Relaxed structures from a DFT study of As substituting for Si at the Σ5 (210)[001] symmetric tilt grain boundary in diamond-cubic Si

They can include metastable forms and reference structures, such as a clean host or a free molecule. Learned potentials proposed many of the starting structures, and made any amorphous part.

A periodic cell (AsSi143, charge +1), relaxed in r2SCAN:
144
Lattice="8.1664 6.0868 0 -8.1664 6.0868 0 0 0 29.2771" pbc="T T T"
Si -0.919 4.256 0.757
Si 4.532 4.258 0.752
Si 1.809 10.342 0.753
Si -7.693 6.139 1.094
Si -2.25 6.144 1.102
Si 3.2 6.143 1.097
Si 1.753 1.848 1.847
Si -0.973 7.943 1.854
Si 4.47 7.947 1.856
Si 0.399 3.623 2.564
Si -2.347 9.704 2.571
Si 3.095 9.707 2.576
Si -3.666 5.485 2.946
Si 1.779 5.505 2.941
Si 7.223 5.488 2.937
Si -5.016 7.306 3.633
Si 0.418 7.303 3.641
Si 5.855 7.276 3.643
Si -1.013 3.046 4.308
Si -3.698 9.117 4.364
Si 1.741 9.12 4.364
Si -2.348 4.909 4.842
Si 3.106 4.891 4.811
Si 0.361 10.973 4.826
Si -6.368 6.641 5.458
Si -0.956 6.699 5.469
Si 4.476 6.694 5.478
As 0.403 2.418 6.151
Si -2.317 8.504 6.153
Si 3.12 8.504 6.153
Si -3.699 4.281 6.67
Si 1.79 4.334 6.689
Si -0.965 10.364 6.678
Si -5.057 6.091 7.34
Si 0.365 6.097 7.326
Si 5.819 6.073 7.311
Si -1.011 1.793 8.014
Si -3.68 7.891 7.97
Si 1.758 7.888 7.971
Si -2.327 3.692 8.492
Si 3.136 3.662 8.502
Si 0.404 9.751 8.492
Si -6.405 5.472 9.172
Si -0.958 5.487 9.178
Si 4.486 5.49 9.172
Si 0.394 1.191 9.817
Si -2.343 7.282 9.817
Si 3.099 7.28 9.814
Si -3.708 3.053 10.28
Si 1.737 3.063 10.284
Si -0.985 9.143 10.279
Si -5.021 4.878 10.999
Si 0.421 4.881 11.002
Si 5.864 4.875 10.996
Si -3.667 6.682 11.695
Si 1.778 6.684 11.696
Si 7.216 6.683 11.69
Si -2.346 2.47 12.065
Si 3.101 2.467 12.066
Si 0.376 8.555 12.064
Si -0.974 4.233 12.784
Si 4.47 4.234 12.783
Si 1.749 10.318 12.781
Si -7.691 6.034 13.533
Si -2.248 6.033 13.539
Si 3.196 6.033 13.539
Si 1.807 1.832 13.883
Si -0.914 7.917 13.884
Si 4.53 7.918 13.884
Si -0.001 3.212 14.645
Si -2.722 9.298 14.644
Si 2.722 9.299 14.644
Si -1.812 1.832 15.402
Si -4.534 7.919 15.402
Si 0.911 7.918 15.402
Si -3.2 6.035 15.754
Si 2.245 6.035 15.754
Si 7.689 6.034 15.75
Si -4.473 4.234 16.507
Si 0.971 4.234 16.507
Si -1.751 10.321 16.506
Si -3.1 2.47 17.224
Si 2.344 2.47 17.224
Si -0.378 8.557 17.224
Si -7.222 6.684 17.593
Si -1.778 6.685 17.595
Si 3.667 6.685 17.595
Si -5.869 4.879 18.29
Si -0.425 4.88 18.29
Si 5.02 4.879 18.29
Si -1.739 3.058 19.009
Si 3.706 3.058 19.008
Si 0.983 9.145 19.009
Si -0.384 1.194 19.473
Si -3.106 7.281 19.474
Si 2.338 7.281 19.474
Si -4.486 5.484 20.114
Si 0.958 5.484 20.114
Si 6.402 5.484 20.114
Si -3.133 3.671 20.791
Si 2.312 3.671 20.791
Si -0.411 9.758 20.79
Si 0.967 1.804 21.311
Si -1.755 7.891 21.31
Si 3.689 7.891 21.311
Si -5.832 6.087 21.956
Si -0.388 6.087 21.956
Si 5.057 6.087 21.956
Si -1.755 4.283 22.602
Si 3.689 4.283 22.602
Si 0.967 10.37 22.601
Si -0.411 2.416 23.123
Si -3.133 8.503 23.121
Si 2.311 8.503 23.121
Si -4.486 6.69 23.798
Si 0.958 6.69 23.798
Si 6.403 6.69 23.798
Si -3.106 4.893 24.439
Si 2.338 4.893 24.439
Si -0.383 10.98 24.438
Si 0.984 3.029 24.906
Si -1.738 9.115 24.903
Si 3.706 9.115 24.903
Si -5.868 7.294 25.622
Si -0.424 7.295 25.622
Si 5.02 7.295 25.622
Si -7.22 5.488 26.316
Si -1.777 5.49 26.318
Si 3.667 5.489 26.318
Si -0.378 3.618 26.692
Si -3.099 9.704 26.688
Si 2.345 9.704 26.689
Si -1.751 1.853 27.406
Si -4.472 7.939 27.405
Si 0.971 7.94 27.405
Si -3.199 6.138 28.161
Si 2.245 6.141 28.16
Si 7.69 6.139 28.156
Si -4.533 4.255 28.511
Si 0.911 4.256 28.515
Si -1.81 10.342 28.509
Si -2.722 2.873 29.269
Si 2.726 2.877 29.267
Si 0 8.961 29.268

A periodic cell (AsSi143, charge +1), relaxed in r2SCAN:
144
Lattice="8.1664 6.0868 0 -8.1664 6.0868 0 0 0 29.2771" pbc="T T T"
Si -0.914 4.257 0.753
Si 4.529 4.256 0.759
Si 1.809 10.344 0.754
Si -7.693 6.14 1.099
Si -2.248 6.141 1.097
Si 3.195 6.143 1.1
Si 1.744 1.856 1.853
Si -0.973 7.94 1.855
Si 4.471 7.942 1.855
Si 0.375 3.621 2.573
Si -2.338 9.707 2.576
Si 3.099 9.705 2.573
Si -3.666 5.49 2.939
Si 1.774 5.493 2.942
Si 7.224 5.495 2.947
Si -5.025 7.29 3.632
Si 0.422 7.301 3.64
Si 5.865 7.298 3.639
Si -3.725 9.121 4.348
Si -0.984 3.029 4.357
Si 1.741 9.117 4.361
Si -2.343 4.892 4.818
Si 3.103 4.908 4.822
Si 0.381 10.976 4.826
Si -6.409 6.703 5.459
Si -0.949 6.672 5.47
Si 4.489 6.699 5.468
Si 0.398 2.417 6.148
Si -2.285 8.522 6.093
Si 3.126 8.506 6.148
Si 1.752 4.28 6.649
Si -3.671 4.275 6.665
Si -0.96 10.385 6.681
Si -5.095 6.039 7.303
Si 0.393 6.09 7.321
Si 5.825 6.095 7.313
Si -0.966 1.804 7.965
As -3.687 7.893 7.964
Si 1.764 7.891 7.966
Si -2.318 3.664 8.491
Si 3.092 3.72 8.504
Si 0.417 9.756 8.482
Si -6.405 5.487 9.184
Si -0.95 5.468 9.154
Si 4.504 5.492 9.169
Si 0.37 1.192 9.809
Si 3.099 7.276 9.81
Si -2.297 7.27 9.854
Si 1.729 3.047 10.287
Si -3.704 3.05 10.276
Si -0.972 9.166 10.276
Si -5.021 4.867 10.998
Si 0.42 4.885 10.999
Si 5.865 4.882 11.005
Si -3.68 6.68 11.699
Si 1.781 6.682 11.694
Si 7.223 6.685 11.698
Si -2.346 2.466 12.064
Si 3.099 2.473 12.069
Si 0.377 8.549 12.066
Si -0.973 4.229 12.782
Si 4.472 4.234 12.787
Si 1.746 10.319 12.784
Si -7.693 6.032 13.54
Si -2.243 6.032 13.537
Si 3.195 6.033 13.541
Si 1.807 1.829 13.886
Si -0.914 7.919 13.886
Si 4.531 7.917 13.884
Si -0.001 3.212 14.646
Si -2.722 9.299 14.648
Si 2.721 9.297 14.644
Si -1.812 1.831 15.404
Si -4.534 7.919 15.404
Si 0.91 7.918 15.404
Si -3.201 6.035 15.753
Si 2.244 6.034 15.756
Si 7.689 6.035 15.756
Si -4.475 4.234 16.507
Si 0.97 4.234 16.509
Si -1.752 10.321 16.51
Si -3.101 2.47 17.225
Si 2.343 2.47 17.226
Si -0.379 8.557 17.226
Si -7.222 6.685 17.598
Si -1.778 6.685 17.595
Si 3.666 6.685 17.597
Si -5.869 4.879 18.292
Si -0.426 4.879 18.292
Si 5.019 4.88 18.293
Si -1.74 3.059 19.011
Si 3.705 3.059 19.011
Si 0.983 9.145 19.011
Si -0.385 1.194 19.476
Si -3.107 7.281 19.475
Si 2.338 7.281 19.476
Si -4.487 5.484 20.116
Si 0.957 5.484 20.116
Si 6.401 5.484 20.117
Si -3.134 3.671 20.793
Si 2.31 3.671 20.793
Si -0.411 9.758 20.793
Si 0.966 1.804 21.313
Si -1.756 7.891 21.313
Si 3.688 7.891 21.313
Si -5.833 6.087 21.958
Si -0.388 6.087 21.958
Si 5.056 6.087 21.958
Si -1.756 4.283 22.604
Si 3.688 4.283 22.604
Si 0.966 10.37 22.604
Si -0.412 2.416 23.124
Si -3.134 8.503 23.124
Si 2.31 8.503 23.124
Si -4.487 6.69 23.8
Si 0.957 6.691 23.8
Si 6.401 6.691 23.8
Si -3.107 4.893 24.441
Si 2.337 4.893 24.441
Si -0.385 10.98 24.441
Si 0.982 3.029 24.905
Si -1.74 9.116 24.907
Si 3.704 9.116 24.906
Si -5.87 7.295 25.624
Si -0.425 7.295 25.624
Si 5.019 7.295 25.624
Si -7.223 5.489 26.32
Si -1.778 5.489 26.319
Si 3.666 5.49 26.32
Si -0.379 3.617 26.69
Si -3.102 9.705 26.692
Si 2.343 9.704 26.691
Si -1.752 1.854 27.408
Si -4.474 7.94 27.407
Si 0.97 7.94 27.408
Si -3.2 6.14 28.16
Si 2.245 6.14 28.161
Si 7.687 6.139 28.162
Si -4.534 4.256 28.512
Si 0.911 4.256 28.512
Si -1.813 10.342 28.515
Si -2.723 2.876 29.27
Si 2.722 2.875 29.27
Si 0 8.963 29.271

A periodic cell (AsSi143, charge +1), relaxed in r2SCAN:
144
Lattice="8.1664 6.0868 0 -8.1664 6.0868 0 0 0 29.2771" pbc="T T T"
Si -0.915 4.258 0.751
Si 4.53 4.256 0.752
Si 1.809 10.344 0.753
Si -7.693 6.141 1.097
Si -2.249 6.142 1.097
Si 3.201 6.142 1.101
Si 1.749 1.853 1.851
Si -0.976 7.942 1.854
Si 4.471 7.946 1.856
Si 0.377 3.615 2.569
Si -2.345 9.712 2.572
Si 3.098 9.708 2.574
Si -3.665 5.49 2.94
Si 1.765 5.495 2.939
Si 7.225 5.493 2.944
Si -5.024 7.292 3.633
Si 0.423 7.307 3.64
Si 5.864 7.29 3.639
Si -0.993 3.04 4.35
Si -3.695 9.095 4.362
Si 1.74 9.124 4.362
Si -2.352 4.896 4.829
Si 3.147 4.905 4.784
Si 0.377 10.985 4.828
Si -6.384 6.683 5.468
Si -0.961 6.688 5.454
Si 4.494 6.707 5.484
Si 0.37 2.367 6.134
Si 3.126 8.51 6.147
Si -2.306 8.506 6.156
Si -3.688 4.284 6.672
As 1.757 4.282 6.674
Si -0.959 10.371 6.672
Si -5.063 6.08 7.325
Si 0.349 6.135 7.335
Si 5.838 6.085 7.317
Si -0.97 1.808 7.989
Si -3.682 7.876 7.957
Si 1.773 7.899 7.972
Si -2.325 3.671 8.49
Si 3.159 3.653 8.545
Si 0.404 9.755 8.49
Si -6.4 5.476 9.17
Si -0.965 5.472 9.179
Si 4.495 5.502 9.168
Si 0.38 1.18 9.816
Si -2.341 7.286 9.811
Si 3.101 7.282 9.82
Si -3.706 3.059 10.281
Si 1.719 3.053 10.29
Si -0.981 9.144 10.277
Si -5.024 4.877 10.999
Si 0.419 4.884 11.006
Si 5.866 4.873 10.998
Si -3.665 6.679 11.691
Si 1.778 6.685 11.698
Si 7.218 6.681 11.696
Si -2.347 2.467 12.065
Si 3.106 2.468 12.061
Si 0.376 8.556 12.065
Si -0.978 4.231 12.785
Si 4.471 4.234 12.783
Si 1.749 10.319 12.783
Si -7.693 6.031 13.538
Si -2.249 6.034 13.539
Si 3.196 6.033 13.54
Si 1.806 1.831 13.879
Si -0.914 7.917 13.884
Si 4.53 7.918 13.885
Si -0.001 3.212 14.645
Si -2.722 9.298 14.644
Si 2.721 9.298 14.645
Si -1.812 1.832 15.403
Si -4.535 7.92 15.4
Si 0.91 7.918 15.403
Si -3.202 6.035 15.753
Si 2.244 6.034 15.755
Si 7.689 6.035 15.754
Si -4.475 4.234 16.507
Si 0.97 4.234 16.508
Si -1.752 10.321 16.507
Si -3.101 2.47 17.224
Si 2.343 2.469 17.223
Si -0.379 8.557 17.224
Si -7.223 6.684 17.595
Si -1.779 6.685 17.595
Si 3.666 6.685 17.596
Si -5.87 4.879 18.291
Si -0.426 4.88 18.291
Si 5.019 4.88 18.291
Si -1.74 3.059 19.009
Si 3.704 3.058 19.008
Si 0.982 9.145 19.009
Si -0.385 1.194 19.474
Si -3.107 7.281 19.474
Si 2.337 7.281 19.474
Si -4.487 5.484 20.115
Si 0.957 5.484 20.115
Si 6.401 5.484 20.115
Si -3.134 3.671 20.791
Si 2.31 3.671 20.791
Si -0.412 9.758 20.791
Si 0.966 1.804 21.311
Si -1.756 7.891 21.311
Si 3.688 7.891 21.311
Si -5.833 6.087 21.957
Si -0.389 6.087 21.957
Si 5.056 6.087 21.957
Si -1.756 4.283 22.602
Si 3.688 4.283 22.602
Si 0.966 10.37 22.602
Si -0.412 2.416 23.122
Si -3.134 8.503 23.122
Si 2.31 8.503 23.122
Si -4.487 6.69 23.798
Si 0.957 6.691 23.799
Si 6.401 6.691 23.799
Si -3.107 4.893 24.439
Si 2.337 4.894 24.44
Si -0.385 10.98 24.439
Si 0.983 3.029 24.904
Si -1.739 9.116 24.904
Si 3.704 9.116 24.904
Si -5.87 7.295 25.622
Si -0.425 7.295 25.623
Si 5.019 7.295 25.623
Si -7.222 5.489 26.318
Si -1.778 5.49 26.317
Si 3.666 5.49 26.32
Si -0.379 3.618 26.689
Si -3.101 9.705 26.689
Si 2.343 9.704 26.69
Si -1.752 1.854 27.406
Si -4.473 7.94 27.405
Si 0.97 7.941 27.408
Si -3.199 6.14 28.159
Si 2.243 6.14 28.162
Si 7.689 6.141 28.159
Si -4.534 4.257 28.511
Si 0.91 4.255 28.511
Si -1.811 10.343 28.511
Si -2.723 2.876 29.269
Si 2.722 2.876 29.267
Si 0 8.964 29.27

A periodic cell (AsSi143, charge +1), relaxed in r2SCAN:
144
Lattice="8.1664 6.0868 0 -8.1664 6.0868 0 0 0 29.2771" pbc="T T T"
Si 2.724 2.876 -0.002
Si -0.914 4.257 0.753
Si 4.533 4.259 0.756
Si 1.809 10.345 0.751
Si -7.692 6.141 1.099
Si -2.246 6.144 1.095
Si 3.196 6.142 1.098
Si 1.741 1.857 1.859
Si -0.972 7.943 1.853
Si 4.471 7.942 1.853
Si 0.373 3.625 2.576
Si -2.342 9.707 2.575
Si 3.099 9.705 2.57
Si -3.666 5.488 2.935
Si 1.778 5.493 2.942
Si 7.222 5.497 2.944
Si -5.008 7.301 3.632
Si 0.421 7.295 3.636
Si 5.861 7.296 3.64
Si -0.987 3.025 4.361
Si -3.708 9.127 4.36
Si 1.739 9.114 4.353
Si -2.335 4.908 4.814
Si 3.099 4.902 4.825
Si 0.369 10.962 4.828
Si -6.441 6.708 5.422
Si -0.948 6.692 5.47
Si 4.488 6.694 5.47
Si -2.312 8.5 6.132
Si 3.111 8.494 6.147
Si 0.398 2.432 6.161
Si -3.653 4.236 6.651
Si 1.757 4.29 6.666
Si -0.977 10.374 6.675
As -5.062 6.087 7.319
Si 0.383 6.087 7.319
Si 5.819 6.087 7.319
Si -0.977 1.801 7.963
Si -3.653 7.938 7.986
Si 1.757 7.884 7.972
Si -2.312 3.675 8.506
Si 3.111 3.68 8.491
Si 0.398 9.743 8.477
Si -6.441 5.466 9.216
Si -0.948 5.483 9.168
Si 4.488 5.481 9.168
Si 0.369 1.213 9.81
Si -2.335 7.267 9.824
Si 3.099 7.273 9.812
Si -3.708 3.047 10.278
Si 1.739 3.061 10.284
Si -0.987 9.15 10.277
Si -5.008 4.874 11.005
Si 0.421 4.879 11.002
Si 5.861 4.878 10.997
Si -3.666 6.686 11.703
Si 1.778 6.681 11.695
Si 7.221 6.677 11.694
Si -2.342 2.467 12.063
Si 3.098 2.469 12.068
Si 0.373 8.549 12.061
Si -0.972 4.231 12.784
Si 4.471 4.233 12.784
Si 1.74 10.318 12.779
Si -7.693 6.033 13.539
Si -2.246 6.03 13.543
Si 3.196 6.032 13.539
Si 1.808 1.83 13.886
Si -0.915 7.917 13.885
Si 4.533 7.915 13.882
Si 0 3.211 14.646
Si -2.722 9.299 14.646
Si 2.724 9.298 14.639
Si -1.811 1.831 15.403
Si -4.533 7.918 15.405
Si 0.912 7.919 15.401
Si -3.2 6.034 15.757
Si 2.245 6.035 15.754
Si 7.689 6.034 15.755
Si -4.475 4.233 16.506
Si 0.971 4.235 16.508
Si -1.751 10.321 16.508
Si -3.101 2.469 17.224
Si 2.344 2.47 17.226
Si -0.377 8.557 17.224
Si -7.222 6.685 17.596
Si -1.776 6.685 17.597
Si 3.666 6.685 17.596
Si -5.869 4.879 18.291
Si -0.425 4.879 18.292
Si 5.019 4.879 18.292
Si -1.74 3.059 19.009
Si 3.705 3.059 19.01
Si 0.983 9.145 19.01
Si -0.384 1.194 19.474
Si -3.106 7.281 19.475
Si 2.338 7.281 19.475
Si -4.486 5.484 20.115
Si 0.958 5.484 20.116
Si 6.402 5.484 20.116
Si -3.133 3.671 20.792
Si 2.311 3.671 20.792
Si -0.411 9.758 20.792
Si 0.967 1.804 21.312
Si -1.755 7.891 21.312
Si 3.689 7.891 21.312
Si -5.832 6.087 21.957
Si -0.388 6.087 21.957
Si 5.057 6.087 21.957
Si -1.755 4.283 22.602
Si 3.689 4.283 22.603
Si 0.967 10.37 22.603
Si -0.411 2.416 23.123
Si -3.133 8.503 23.123
Si 2.311 8.503 23.122
Si -4.486 6.691 23.8
Si 0.958 6.691 23.799
Si 6.402 6.69 23.799
Si -3.106 4.893 24.44
Si 2.338 4.894 24.44
Si -0.384 10.98 24.44
Si 0.984 3.029 24.905
Si -1.739 9.116 24.906
Si 3.706 9.116 24.904
Si -5.869 7.295 25.624
Si -0.424 7.295 25.623
Si 5.02 7.295 25.623
Si -7.222 5.489 26.319
Si -1.776 5.489 26.318
Si 3.667 5.49 26.319
Si -0.377 3.617 26.691
Si -3.101 9.705 26.691
Si 2.344 9.704 26.689
Si -1.751 1.854 27.407
Si -4.474 7.941 27.409
Si 0.971 7.94 27.407
Si -3.199 6.14 28.158
Si 2.246 6.139 28.16
Si 7.689 6.141 28.16
Si -4.533 4.256 28.51
Si 0.912 4.255 28.514
Si -1.811 10.343 28.512
Si -2.722 2.876 29.269
Si 0 8.963 29.268

A periodic cell (AsSi143, charge +1), relaxed in r2SCAN:
144
Lattice="8.1664 6.0868 0 -8.1664 6.0868 0 0 0 29.2771" pbc="T T T"
Si -2.723 2.876 -0.003
Si 2.721 2.876 -0.002
Si 0 8.963 0
Si -0.914 4.256 0.757
Si 4.53 4.257 0.758
Si 1.809 10.344 0.759
Si -7.691 6.141 1.105
Si -2.247 6.141 1.105
Si 3.197 6.141 1.105
Si 1.749 1.855 1.86
Si -0.974 7.941 1.861
Si 4.471 7.942 1.859
Si 0.377 3.619 2.577
Si -2.345 9.707 2.578
Si 3.1 9.706 2.579
Si -3.667 5.492 2.948
Si 1.776 5.492 2.947
Si 7.221 5.492 2.947
Si -5.021 7.297 3.642
Si 0.423 7.296 3.645
Si 5.867 7.296 3.642
Si -0.985 3.031 4.361
Si -3.708 9.118 4.362
Si 1.737 9.118 4.362
Si -2.339 4.895 4.827
Si 3.104 4.896 4.825
Si 0.382 10.982 4.825
Si -6.403 6.692 5.466
Si -0.96 6.693 5.471
Si 4.485 6.692 5.466
Si 0.41 2.418 6.142
Si -2.314 8.507 6.145
Si 3.131 8.504 6.144
Si -3.692 4.286 6.661
Si 1.754 4.284 6.663
Si -0.967 10.372 6.663
Si -5.059 6.09 7.309
Si 0.393 6.09 7.312
Si 5.83 6.088 7.308
Si -0.967 1.803 7.952
Si -3.693 7.894 7.955
Si 1.758 7.896 7.96
Si -2.315 3.667 8.47
Si 3.131 3.679 8.474
Si 0.408 9.761 8.475
Si -0.974 5.489 9.146
Si -6.402 5.483 9.151
Si 4.49 5.486 9.155
Si 0.379 1.191 9.789
Si -2.341 7.293 9.795
Si 3.105 7.276 9.799
Si 1.749 3.04 10.261
Si -3.711 3.072 10.255
Si -0.979 9.153 10.261
Si 0.459 4.896 10.933
Si -5.032 4.881 10.985
Si 5.864 4.882 10.983
Si -3.672 6.683 11.664
Si 1.786 6.694 11.696
Si 7.241 6.676 11.68
Si -2.382 2.418 12.041
Si 0.376 8.561 12.047
Si 3.106 2.476 12.055
As -0.975 4.234 12.773
Si 4.484 4.235 12.775
Si 1.752 10.318 12.775
Si -7.694 6.026 13.535
Si 3.201 6.027 13.535
Si -2.28 6.089 13.548
Si 1.821 1.814 13.867
Si -0.89 7.927 13.88
Si 4.521 7.924 13.894
Si -2.72 9.292 14.637
Si 2.714 9.307 14.647
Si 0.011 3.166 14.681
Si -1.826 1.816 15.409
Si -4.532 7.912 15.397
Si 0.916 7.92 15.413
Si -3.2 6.025 15.777
Si 2.256 6.041 15.753
Si 7.693 6.025 15.753
Si -4.48 4.226 16.515
Si 0.973 4.251 16.513
Si -1.754 10.313 16.508
Si -3.102 2.469 17.235
Si 2.34 2.464 17.219
Si -0.375 8.557 17.232
Si -7.226 6.681 17.6
Si -1.776 6.688 17.608
Si 3.667 6.681 17.605
Si -5.871 4.879 18.3
Si -0.426 4.88 18.302
Si 5.02 4.875 18.294
Si -1.739 3.057 19.018
Si 3.697 3.059 19.01
Si 0.982 9.145 19.019
Si -0.385 1.192 19.481
Si -3.112 7.283 19.482
Si 2.338 7.281 19.483
Si -4.488 5.484 20.123
Si 0.958 5.485 20.124
Si 6.401 5.481 20.12
Si -3.133 3.672 20.799
Si 2.309 3.67 20.798
Si -0.412 9.758 20.8
Si 0.966 1.803 21.319
Si -1.759 7.893 21.319
Si 3.689 7.891 21.32
Si -5.833 6.087 21.965
Si -0.391 6.088 21.964
Si 5.056 6.086 21.963
Si -1.756 4.283 22.61
Si 3.688 4.283 22.608
Si 0.966 10.37 22.611
Si -0.412 2.416 23.129
Si -3.135 8.504 23.131
Si 2.311 8.503 23.13
Si -4.487 6.691 23.807
Si 0.956 6.691 23.806
Si 6.401 6.69 23.805
Si -3.107 4.894 24.447
Si 2.337 4.894 24.445
Si -0.385 10.981 24.448
Si 0.983 3.029 24.911
Si -1.739 9.116 24.912
Si 3.705 9.116 24.912
Si -5.87 7.295 25.631
Si -0.425 7.295 25.631
Si 5.019 7.295 25.63
Si -7.223 5.49 26.326
Si -1.779 5.49 26.326
Si 3.665 5.49 26.325
Si -0.379 3.618 26.695
Si -3.101 9.706 26.696
Si 2.343 9.705 26.696
Si -1.751 1.854 27.413
Si -4.473 7.941 27.413
Si 0.971 7.941 27.414
Si -3.2 6.141 28.168
Si 2.245 6.141 28.167
Si 7.689 6.14 28.167
Si -4.533 4.256 28.517
Si 0.911 4.256 28.516
Si -1.811 10.343 28.517

A periodic cell (AsSi143, charge +1), relaxed in r2SCAN:
144
Lattice="8.1664 6.0868 0 -8.1664 6.0868 0 0 0 29.2771" pbc="T T T"
Si -0.913 4.257 0.755
Si 4.53 4.257 0.757
Si 1.809 10.344 0.756
Si -7.691 6.141 1.104
Si -2.247 6.142 1.103
Si 3.197 6.142 1.103
Si 1.748 1.856 1.858
Si -0.974 7.942 1.858
Si 4.471 7.942 1.857
Si 0.377 3.62 2.575
Si -2.345 9.707 2.578
Si 3.1 9.707 2.576
Si -3.668 5.492 2.944
Si 1.776 5.492 2.944
Si 7.22 5.492 2.946
Si -5.021 7.297 3.64
Si 0.423 7.297 3.641
Si 5.866 7.297 3.64
Si -0.986 3.031 4.358
Si -3.71 9.119 4.362
Si 1.737 9.118 4.359
Si -2.341 4.896 4.822
Si 3.102 4.898 4.824
Si 0.381 10.982 4.824
Si -6.407 6.694 5.462
Si -0.96 6.691 5.465
Si 4.485 6.693 5.465
Si 0.407 2.419 6.141
Si -2.308 8.506 6.141
Si 3.13 8.504 6.141
Si -3.69 4.283 6.658
Si 1.751 4.287 6.661
Si -0.967 10.375 6.664
Si -5.062 6.084 7.301
Si 0.384 6.094 7.309
Si 5.828 6.09 7.308
Si -3.707 7.898 7.942
Si -0.967 1.804 7.952
Si 1.757 7.893 7.957
Si -2.316 3.669 8.469
Si 3.13 3.685 8.472
Si 0.407 9.753 8.476
Si -6.412 5.496 9.144
Si -0.95 5.465 9.156
Si 4.489 5.492 9.155
Si -2.309 7.299 9.742
Si 0.37 1.195 9.798
Si 3.099 7.284 9.799
Si 1.735 3.054 10.243
Si -3.69 3.052 10.261
Si -0.975 9.161 10.278
Si -5.059 4.836 10.97
Si 0.431 4.881 10.989
Si 5.863 4.887 10.982
As -3.66 6.685 11.68
Si 1.788 6.683 11.686
Si 7.224 6.684 11.684
Si -2.353 2.459 12.06
Si 3.061 2.52 12.07
Si 0.389 8.555 12.053
Si -0.963 4.212 12.762
Si 4.491 4.241 12.781
Si 1.752 10.325 12.798
Si -7.702 6.036 13.536
Si 3.19 6.028 13.537
Si -2.18 6.019 13.589
Si 1.807 1.824 13.893
Si -0.9 7.944 13.884
Si 4.534 7.907 13.885
Si -0.006 3.215 14.65
Si -2.721 9.303 14.649
Si 2.729 9.29 14.649
Si -1.811 1.827 15.405
Si -4.531 7.923 15.405
Si 0.916 7.916 15.412
Si -3.208 6.035 15.77
Si 2.249 6.03 15.757
Si 7.694 6.034 15.758
Si -4.474 4.225 16.515
Si 0.973 4.232 16.512
Si -1.748 10.322 16.513
Si -3.095 2.466 17.231
Si 2.345 2.467 17.231
Si -0.376 8.557 17.23
Si -7.22 6.682 17.602
Si -1.772 6.686 17.605
Si 3.668 6.683 17.601
Si -5.867 4.878 18.298
Si -0.422 4.876 18.297
Si 5.021 4.879 18.297
Si -1.737 3.056 19.017
Si 3.707 3.058 19.015
Si 0.985 9.143 19.017
Si -0.382 1.193 19.481
Si -3.106 7.28 19.482
Si 2.34 7.279 19.48
Si -4.485 5.482 20.122
Si 0.959 5.483 20.121
Si 6.404 5.483 20.121
Si -3.131 3.67 20.798
Si 2.313 3.67 20.797
Si -0.41 9.758 20.798
Si 0.969 1.803 21.318
Si -1.753 7.891 21.318
Si 3.69 7.89 21.318
Si -5.831 6.086 21.963
Si -0.386 6.086 21.963
Si 5.058 6.087 21.963
Si -1.754 4.283 22.609
Si 3.69 4.283 22.608
Si 0.968 10.37 22.609
Si -0.41 2.416 23.128
Si -3.132 8.503 23.128
Si 2.312 8.502 23.128
Si -4.485 6.69 23.805
Si 0.959 6.69 23.805
Si 6.403 6.69 23.805
Si -3.105 4.893 24.445
Si 2.339 4.893 24.445
Si -0.383 10.98 24.445
Si 0.984 3.029 24.91
Si -1.738 9.116 24.91
Si 3.706 9.116 24.91
Si -5.868 7.295 25.629
Si -0.424 7.295 25.629
Si 5.02 7.295 25.628
Si -7.222 5.49 26.324
Si -1.777 5.49 26.324
Si 3.667 5.49 26.324
Si -0.378 3.618 26.694
Si -3.1 9.705 26.695
Si 2.344 9.705 26.694
Si -1.75 1.854 27.412
Si -4.473 7.941 27.412
Si 0.972 7.941 27.412
Si -3.199 6.141 28.165
Si 2.246 6.141 28.165
Si 7.689 6.14 28.166
Si -4.533 4.257 28.515
Si 0.912 4.256 28.515
Si -1.81 10.343 28.516
Si -2.722 2.876 29.273
Si 2.722 2.876 29.273
Si 0 8.963 29.274
